Relaxed structures from a DFT study of one Mo atom on free-standing monolayer GaSe with one Se vacancy in the upper face

They can include metastable forms and reference structures, such as a clean host or a free molecule. Learned potentials proposed many of the starting structures, and made any amorphous part.

A slab (Ga32MoSe31, net moment 4 μB), relaxed in r2SCAN+rVV10:
64
Lattice="15.0029 0 0 -7.5014 12.9929 0 0 0 19" pbc="T T F"
Se -0.005 0.029 6.878
Se 3.807 0.019 7.272
Se 11.186 0.02 7.272
Se -1.903 3.336 7.27
Se 1.893 3.335 7.271
Se 7.497 6.52 7.349
Se -5.592 9.725 7.276
Se 5.582 9.725 7.275
Se 7.496 0.035 7.359
Se 5.626 3.28 7.353
Se 9.367 3.28 7.352
Se -3.761 6.523 7.358
Se -0.004 6.517 7.359
Se 3.752 6.522 7.359
Se -1.887 9.778 7.355
Se 1.877 9.778 7.355
Ga 1.862 1.106 8.251
Ga 13.131 1.107 8.251
Ga 7.496 10.869 8.25
Ga 5.62 1.115 8.507
Ga 9.373 1.115 8.507
Ga -0.005 4.327 8.496
Ga 3.747 4.357 8.507
Ga 7.496 4.362 8.512
Ga 11.246 4.357 8.506
Ga -1.879 7.61 8.505
Ga 1.87 7.611 8.505
Ga 5.626 7.606 8.508
Ga 9.368 7.606 8.507
Ga -3.781 10.872 8.496
Ga -0.005 10.854 8.505
Ga 3.772 10.873 8.496
Mo -0.005 0.032 9.619
Ga 5.603 1.119 10.94
Ga 9.39 1.12 10.94
Ga -0.005 4.315 10.936
Ga 3.743 4.342 10.941
Ga 11.25 4.342 10.94
Ga 7.496 4.362 10.941
Ga -1.879 7.612 10.93
Ga 1.869 7.611 10.931
Ga 5.637 7.619 10.94
Ga 9.356 7.619 10.94
Ga -3.793 10.88 10.937
Ga -0.005 10.853 10.931
Ga 3.784 10.88 10.936
Ga 1.707 1.021 11.093
Ga 13.285 1.02 11.094
Ga 7.497 11.044 11.089
Se 3.731 0.039 12.119
Se 7.497 0.034 12.077
Se 11.261 0.039 12.12
Se -1.881 3.264 12.122
Se 1.871 3.264 12.122
Se 5.623 3.279 12.101
Se 9.37 3.279 12.1
Se -3.76 6.523 12.077
Se -0.005 6.509 12.071
Se 3.75 6.524 12.078
Se 7.497 6.524 12.105
Se -5.645 9.781 12.116
Se -1.895 9.783 12.075
Se 1.886 9.783 12.075
Se 5.636 9.782 12.116
